Relaxed structures: F-43m GaP(110) on R-3m GeSb2Te4(0001)

4 cells of GaP(110) on 5 of GeSb2Te4(0001), with [1-10] along [10-10]; the film is strained by −2.0% and −4.0% in the plane and +1.7% along its normal. The learned potential PET-MAD placed the film on the substrate, for up to three pairs of terminations. DFT then relaxed up to 6 Å on each side of the interface, with the rest of the substrate held and the rest of the film rigid, and the same atoms of each slab alone.

The strained slab of F-43m GaP(110) alone (40 Ga and 40 P atoms), relaxed in r2SCAN+rVV10:
80
Lattice="0 7.3783 0 -10.6496 -3.6891 0 0 0 32" pbc="T T F"
P -9.106 -0.546 6.96
P -3.781 -0.546 6.96
P -9.107 3.144 6.96
P -3.781 3.143 6.96
Ga -7.937 -2.39 7.605
Ga -7.937 1.299 7.605
Ga -2.612 1.298 7.605
Ga -2.612 4.988 7.605
Ga -10.195 -0.545 9.068
Ga -4.87 -0.545 9.068
Ga -10.195 3.144 9.068
Ga -4.87 3.144 9.068
P -6.261 1.299 9.184
P -0.936 1.299 9.184
P -6.261 4.989 9.184
P -0.936 4.988 9.184
Ga -7.56 -2.389 11.139
P -8.949 -0.545 11.088
P -3.624 -0.545 11.088
Ga -7.56 1.3 11.139
Ga -2.235 1.3 11.139
P -8.949 3.144 11.088
P -3.624 3.144 11.088
Ga -2.235 4.989 11.139
Ga -10.208 -0.544 13.069
Ga -4.883 -0.544 13.069
P -6.259 1.301 13.069
P -0.935 1.301 13.069
Ga -10.208 3.145 13.069
Ga -4.883 3.145 13.069
P -6.259 4.99 13.069
P -0.935 4.99 13.069
Ga -7.545 -2.389 15.023
P -8.922 -0.544 15.023
P -3.597 -0.544 15.023
Ga -7.545 1.3 15.023
Ga -2.22 1.3 15.023
P -8.922 3.145 15.023
P -3.597 3.145 15.023
Ga -2.22 4.989 15.023
Ga -10.208 -0.544 16.976
Ga -4.883 -0.544 16.976
P -6.259 1.301 16.976
P -0.935 1.301 16.976
Ga -10.208 3.145 16.976
Ga -4.883 3.145 16.976
P -6.259 4.99 16.976
P -0.935 4.99 16.976
Ga -7.545 -2.389 18.93
P -8.922 -0.544 18.929
P -3.597 -0.544 18.929
Ga -7.545 1.3 18.93
Ga -2.22 1.3 18.93
P -8.922 3.145 18.929
P -3.597 3.145 18.929
Ga -2.22 4.989 18.93
Ga -10.227 -0.545 20.851
Ga -4.902 -0.545 20.851
P -6.286 1.299 20.901
P -0.961 1.299 20.901
Ga -10.227 3.144 20.851
Ga -4.902 3.144 20.851
P -6.286 4.989 20.901
P -0.961 4.989 20.901
P -8.927 -0.548 22.8
P -3.602 -0.548 22.8
P -8.927 3.142 22.8
P -3.602 3.142 22.8
Ga -7.542 -2.392 22.916
Ga -7.542 1.297 22.916
Ga -2.217 1.297 22.916
Ga -2.217 4.986 22.916
Ga -10.597 -0.55 24.388
Ga -5.273 -0.55 24.388
Ga -10.597 3.139 24.388
Ga -5.273 3.139 24.388
P -6.443 1.294 25.022
P -1.118 1.294 25.022
P -6.443 4.983 25.022
P -1.118 4.983 25.022
